Relaxed structures from a DFT study of W on Zr's site in ZrO2 (P21/c)

They can include metastable forms and reference structures, such as a clean host or a free molecule. Learned potentials proposed many of the starting structures, and made any amorphous part.

A periodic cell (O96WZr47, charge +2), relaxed in r2SCAN:
144
Lattice="-4.2817 -10.4501 -5.2588 4.2817 -10.4501 5.2588 -11.1779 5.2251 5.2588" pbc="T T T"
Zr -3.39 -10.257 -3.7
O -4.955 -9.1 -2.742
O -4.461 -11.768 -2.512
O -4.46 -6.561 -2.519
O -2.604 -4.379 -1.871
O -2.627 -14.798 -1.804
O -7.783 -9.566 -1.82
O -2.628 -9.564 -1.827
Zr -6.065 -10.664 -1.514
Zr -6.054 -5.452 -1.521
Zr -3.832 -13.286 -1.092
Zr -8.971 -8.054 -1.112
Zr -3.819 -8.05 -1.096
O -2.059 -17.426 -0.817
O -7.252 -12.175 -0.796
O -2.096 -12.175 -0.811
O -12.396 -6.961 -0.818
O -7.244 -6.958 -0.813
O -2.081 -6.948 -0.828
O -0.227 -9.187 -0.16
O -0.13 -19.627 -0.088
O -5.4 -14.409 -0.111
O -0.245 -14.411 -0.108
O -10.552 -9.166 -0.118
O -5.394 -9.178 -0.108
O -5.392 -3.954 -0.127
O -0.239 -3.965 -0.108
O -10.614 -3.884 -0.096
O -4.923 -11.722 0.134
O -10.071 -6.458 0.1
O -4.915 -6.495 0.116
O -3.067 -13.939 0.812
O -8.222 -8.715 0.817
O -3.054 -8.722 0.802
O -8.222 -3.499 0.794
O -3.053 -3.513 0.787
O -13.2 -3.428 0.864
Zr -1.337 -18.067 1.109
Zr -6.501 -12.847 1.112
Zr -1.348 -12.835 1.113
Zr -11.641 -7.611 1.094
Zr -6.495 -7.617 1.103
Zr -1.337 -7.616 1.099
W -11.658 -2.363 1.111
Zr -6.487 -2.391 1.099
Zr -1.347 -2.392 1.109
Zr -4.253 -15.461 1.519
Zr 0.855 -15.438 1.504
Zr -9.41 -10.224 1.521
Zr -4.252 -10.224 1.532
Zr 0.906 -10.237 1.523
Zr -9.404 -4.998 1.502
Zr -4.256 -5.006 1.526
Zr 0.909 -4.999 1.541
Zr -4.251 0.218 1.522
O -2.513 -16.551 1.814
O -2.532 -11.329 1.824
O -12.829 -6.073 1.803
O -7.695 -6.09 1.805
O -2.528 -6.113 1.817
O -7.696 -0.892 1.83
O -2.528 -0.888 1.827
O -7.701 -11.353 1.855
O -11.059 -3.733 2.381
O -5.827 -14.334 2.521
O -0.664 -14.335 2.503
O -10.972 -9.089 2.517
O -5.842 -9.11 2.52
O -0.661 -9.108 2.498
O -5.843 -3.884 2.509
O -0.671 -3.867 2.522
O -5.832 1.339 2.51
O -5.35 -17.018 2.739
O -0.199 -11.798 2.748
O -5.371 -6.567 2.749
O -0.19 -6.566 2.74
O -10.522 -6.529 2.742
O -10.564 -1.372 2.702
O -5.354 -1.345 2.742
O -10.489 -11.801 2.754
O -5.361 -11.782 2.794
O -3.498 -14.794 3.439
O -3.494 -9.554 3.437
O 1.67 -9.577 3.441
O -8.729 -4.361 3.428
O -3.498 -4.337 3.429
O -8.664 -14.79 3.459
O -8.663 -9.595 3.455
O -8.672 0.861 3.455
Zr -6.937 -15.885 3.724
Zr -12.082 -10.668 3.731
Zr -1.77 -10.665 3.734
Zr -6.932 -10.642 3.724
Zr -12.109 -5.463 3.744
Zr -6.944 -5.442 3.726
Zr -1.774 -5.446 3.729
Zr -6.914 -0.217 3.735
Zr -12.06 -0.199 3.772
Zr -9.846 -13.273 4.131
Zr -4.677 -13.298 4.147
Zr 0.477 -13.291 4.149
Zr 0.475 -8.059 4.149
Zr -9.849 -8.048 4.154
Zr -4.683 -8.049 4.157
Zr -9.829 -2.815 4.173
Zr -4.69 -2.836 4.153
Zr -9.84 2.403 4.166
O 2.199 -12.195 4.44
O -8.121 -6.97 4.441
O -8.12 -1.734 4.447
O -8.049 -12.246 4.538
O -2.994 -12.153 4.463
O -2.966 -6.947 4.456
O -6.238 -9.218 5.147
O -1.101 -9.178 5.138
O -6.279 -3.958 5.135
O -10.901 -11.724 5.379
O -0.633 -11.728 5.369
O -10.94 -6.509 5.38
O -5.801 -6.499 5.376
O -0.62 -6.497 5.369
O -10.925 -1.262 5.368
O -5.794 -1.261 5.374
O -10.946 3.953 5.386
O -5.898 -11.797 5.492
O -9.068 -8.769 6.052
O -3.932 -8.707 6.082
O 1.239 -8.728 6.063
O -9.091 -3.485 6.073
O -3.946 -3.495 6.073
O -9.093 1.757 6.087
Zr -7.364 -7.624 6.364
Zr -2.199 -7.611 6.362
Zr -7.359 -2.393 6.363
Zr -5.101 -10.208 6.809
Zr -5.13 -5.012 6.779
O -8.48 -11.458 6.998
O -8.55 -6.12 7.079
O -3.401 -6.096 7.083
O -8.533 -0.863 7.074
O -6.709 -9.12 7.776
O -6.704 -3.88 7.776
O -6.223 -6.574 8.009
Zr -7.791 -5.449 8.993

A periodic cell (O96WZr47, charge +1, net moment 1 μB), relaxed in r2SCAN:
144
Lattice="-4.2817 -10.4501 -5.2588 4.2817 -10.4501 5.2588 -11.1779 5.2251 5.2588" pbc="T T T"
Zr -3.393 -10.234 -3.738
O -4.954 -9.102 -2.759
O -4.47 -11.797 -2.526
O -4.476 -6.56 -2.507
O -2.626 -14.8 -1.815
O -7.778 -9.572 -1.818
O -2.633 -9.569 -1.821
O -2.612 -4.313 -1.827
Zr -6.055 -10.668 -1.528
Zr -6.061 -5.45 -1.52
Zr -3.811 -13.285 -1.098
Zr -8.973 -8.059 -1.102
Zr -3.814 -8.054 -1.102
O -2.101 -17.393 -0.806
O -7.24 -12.183 -0.812
O -2.08 -12.188 -0.813
O -12.405 -6.956 -0.808
O -7.247 -6.959 -0.806
O -2.089 -6.948 -0.807
O -0.33 -19.688 -0.177
O -5.388 -14.413 -0.114
O -0.234 -14.411 -0.115
O -10.551 -9.18 -0.115
O -5.385 -9.18 -0.119
O -0.244 -9.179 -0.115
O -10.555 -3.956 -0.118
O -5.38 -3.951 -0.124
O -0.243 -3.946 -0.116
O -4.908 -11.719 0.114
O -10.072 -6.494 0.117
O -4.917 -6.49 0.125
O -3.06 -13.939 0.816
O -8.217 -8.722 0.811
O -3.051 -8.715 0.815
O -13.422 -3.485 0.803
O -8.214 -3.497 0.807
O -3.048 -3.465 0.781
Zr -1.348 -18.066 1.105
Zr -6.487 -12.841 1.103
Zr -1.338 -12.84 1.103
Zr -11.643 -7.615 1.106
Zr -6.491 -7.617 1.11
Zr -1.33 -7.614 1.105
Zr -11.662 -2.394 1.093
Zr -6.492 -2.393 1.104
Zr -1.324 -2.394 1.122
Zr -4.253 -15.456 1.528
Zr 0.894 -15.461 1.525
Zr -9.406 -10.232 1.523
Zr -4.249 -10.227 1.526
Zr 0.899 -10.232 1.519
Zr -9.409 -5.003 1.526
Zr -4.243 -4.997 1.524
Zr 0.9 -5.008 1.531
Zr -4.255 0.216 1.53
O -2.527 -16.557 1.823
O -7.681 -11.333 1.819
O -2.508 -11.318 1.817
O -12.845 -6.099 1.811
O -7.688 -6.114 1.832
O -2.52 -6.096 1.812
O -7.682 -0.885 1.821
O -2.523 -0.881 1.809
O -5.831 -14.334 2.512
O -0.673 -14.323 2.52
O -10.984 -9.114 2.512
O -5.824 -9.107 2.515
O -0.595 -9.112 2.531
O -10.992 -3.88 2.507
O -5.827 -3.881 2.509
O -0.673 -3.877 2.515
O -5.83 1.341 2.515
O -5.356 -17.018 2.743
O -10.512 -11.824 2.739
O -5.347 -11.794 2.745
O -10.514 -6.571 2.747
O -10.513 -1.342 2.744
O -5.35 -1.343 2.744
O -0.173 -11.786 2.753
O -5.35 -6.562 2.756
O -0.199 -6.57 2.75
O -8.654 -14.793 3.429
O -3.5 -14.796 3.44
O -8.655 -9.567 3.445
O -3.486 -9.561 3.437
O -8.656 -4.341 3.438
O -3.49 -4.334 3.428
O -8.655 0.872 3.448
O 1.803 -9.566 3.475
Zr -6.927 -15.897 3.73
Zr -12.076 -10.671 3.728
Zr -6.936 -10.681 3.732
Zr -1.774 -10.672 3.74
Zr -12.086 -5.439 3.728
Zr -6.929 -5.442 3.736
Zr -1.773 -5.447 3.735
Zr -12.079 -0.217 3.734
Zr -6.926 -0.223 3.737
Zr -9.869 -13.311 4.144
Zr 0.449 -13.288 4.139
Zr -9.847 -2.831 4.15
Zr -4.692 -13.285 4.155
Zr -9.846 -8.058 4.154
Zr -4.688 -8.059 4.157
Zr 0.479 -8.047 4.174
Zr -4.687 -2.829 4.153
Zr -9.832 2.385 4.165
O -8.135 -12.195 4.441
O -2.959 -12.182 4.447
O 2.265 -12.117 4.403
O -2.966 -6.952 4.452
O -8.135 -6.932 4.482
O -8.12 -1.739 4.453
O -6.274 -9.181 5.144
O -1.109 -9.185 5.14
O -6.264 -3.955 5.146
O -10.977 3.992 5.321
O -10.948 -11.738 5.374
O -5.8 -11.723 5.376
O -0.619 -11.723 5.371
O -10.928 -6.484 5.386
O -5.791 -6.503 5.402
O -0.623 -6.506 5.371
O -10.938 -1.265 5.377
O -5.788 -1.27 5.374
O -9.097 -8.702 6.08
O -3.934 -8.727 6.068
O 1.207 -8.709 6.073
O -9.093 -3.504 6.075
O -3.935 -3.497 6.067
O -9.106 1.751 6.076
Zr -7.364 -7.639 6.358
Zr -2.21 -7.623 6.363
Zr -7.37 -2.401 6.36
Zr -5.123 -10.237 6.784
Zr -5.122 -4.997 6.785
O -8.556 -11.322 7.075
O -3.42 -6.125 7.087
O -8.553 -0.879 7.073
O -8.517 -6.078 7.164
O -6.683 -9.087 7.772
O -6.748 -3.935 7.788
O -6.304 -6.523 8.063
W -7.814 -5.479 8.972

A periodic cell (O96WZr47, net moment 2 μB), relaxed in r2SCAN:
144
Lattice="-4.2817 -10.4501 -5.2588 4.2817 -10.4501 5.2588 -11.1779 5.2251 5.2588" pbc="T T T"
Zr -3.395 -10.228 -3.743
O -4.959 -9.104 -2.743
O -4.473 -11.791 -2.536
O -4.476 -6.569 -2.509
O -2.63 -14.799 -1.815
O -7.783 -9.572 -1.809
O -2.633 -9.573 -1.818
O -2.63 -4.357 -1.813
Zr -6.056 -10.669 -1.528
Zr -6.05 -5.439 -1.523
Zr -3.819 -13.282 -1.111
Zr -8.971 -8.056 -1.101
Zr -3.815 -8.057 -1.1
O -2.09 -17.403 -0.811
O -7.242 -12.185 -0.812
O -2.084 -12.188 -0.818
O -12.392 -6.964 -0.82
O -7.243 -6.955 -0.809
O -2.083 -6.966 -0.812
O -0.281 -19.647 -0.122
O -5.392 -14.406 -0.12
O -0.238 -14.406 -0.118
O -10.549 -9.181 -0.116
O -5.391 -9.18 -0.114
O -0.241 -9.182 -0.113
O -10.551 -3.957 -0.119
O -5.387 -3.954 -0.114
O -0.241 -3.95 -0.122
O -4.911 -11.717 0.109
O -10.068 -6.493 0.119
O -4.912 -6.493 0.121
O -3.066 -13.936 0.81
O -8.219 -8.716 0.815
O -3.059 -8.715 0.819
O -13.39 -3.487 0.811
O -8.217 -3.496 0.811
O -3.059 -3.476 0.811
Zr -1.339 -18.071 1.105
Zr -6.49 -12.843 1.102
Zr -1.338 -12.843 1.105
Zr -11.648 -7.615 1.103
Zr -6.49 -7.616 1.105
Zr -1.33 -7.618 1.106
Zr -11.651 -2.392 1.098
Zr -6.488 -2.397 1.104
Zr -1.344 -2.369 1.081
Zr -4.249 -15.456 1.523
Zr 0.897 -15.458 1.528
Zr -9.408 -10.23 1.526
Zr -4.253 -10.229 1.527
Zr 0.905 -10.238 1.544
Zr -9.409 -5.004 1.528
Zr -4.249 -5 1.525
Zr 0.895 -4.998 1.526
Zr -4.256 0.221 1.528
O -2.52 -16.546 1.817
O -7.679 -11.325 1.817
O -2.522 -11.324 1.816
O -12.838 -6.095 1.806
O -7.687 -6.112 1.831
O -2.52 -6.097 1.809
O -7.681 -0.882 1.819
O -2.534 -0.873 1.825
O -5.827 -14.332 2.51
O -0.672 -14.326 2.512
O -10.984 -9.109 2.511
O -5.828 -9.105 2.516
O -0.634 -9.114 2.52
O -10.986 -3.881 2.511
O -5.83 -3.882 2.517
O -0.677 -3.875 2.508
O -5.831 1.343 2.514
O -5.349 -17.019 2.744
O -10.508 -11.813 2.744
O -5.35 -11.794 2.745
O -0.195 -11.79 2.75
O -5.351 -6.567 2.749
O -0.195 -6.574 2.747
O -10.505 -1.346 2.746
O -5.352 -1.345 2.75
O -10.511 -6.57 2.75
O -8.65 -14.793 3.434
O -3.498 -14.796 3.442
O -8.654 -9.566 3.446
O -3.496 -9.571 3.442
O -8.653 -4.343 3.441
O -3.5 -4.348 3.443
O -8.658 0.874 3.447
O 1.719 -9.59 3.479
Zr -6.927 -15.897 3.728
Zr -12.078 -10.671 3.731
Zr -6.934 -10.677 3.735
Zr -1.774 -10.674 3.739
Zr -12.086 -5.441 3.731
Zr -6.926 -5.444 3.737
Zr -1.768 -5.446 3.73
Zr -12.08 -0.221 3.734
Zr -6.929 -0.222 3.736
Zr -9.849 2.398 4.149
Zr -9.864 -13.308 4.157
Zr -4.69 -13.286 4.154
Zr 0.489 -13.265 4.154
Zr -9.845 -8.055 4.161
Zr -4.688 -8.058 4.157
Zr 0.486 -8.069 4.162
Zr -9.846 -2.835 4.157
Zr -4.687 -2.832 4.159
O -8.126 -12.189 4.444
O -2.965 -12.185 4.447
O 2.202 -12.164 4.435
O -2.959 -6.962 4.441
O -8.132 -6.934 4.482
O -8.119 -1.739 4.454
O -6.269 -9.181 5.145
O -1.113 -9.183 5.14
O -6.266 -3.957 5.152
O -10.956 3.994 5.309
O -10.941 -11.724 5.377
O -5.791 -11.721 5.375
O -0.639 -11.718 5.38
O -10.932 -6.489 5.389
O -5.785 -6.499 5.379
O -0.627 -6.496 5.372
O -10.938 -1.266 5.378
O -5.789 -1.269 5.378
O -9.093 -8.708 6.082
O -3.936 -8.717 6.073
O 1.204 -8.7 6.085
O -9.088 -3.506 6.078
O -3.938 -3.485 6.075
O -9.104 1.754 6.075
Zr -7.358 -7.624 6.372
Zr -2.204 -7.618 6.358
Zr -7.369 -2.396 6.367
Zr -5.122 -10.234 6.786
Zr -5.126 -5.008 6.789
O -8.549 -11.325 7.074
O -3.397 -6.103 7.069
O -8.552 -0.874 7.072
O -8.529 -6.106 7.163
O -6.697 -9.102 7.773
O -6.741 -3.912 7.795
O -6.213 -6.55 8.005
W -7.77 -5.446 8.958
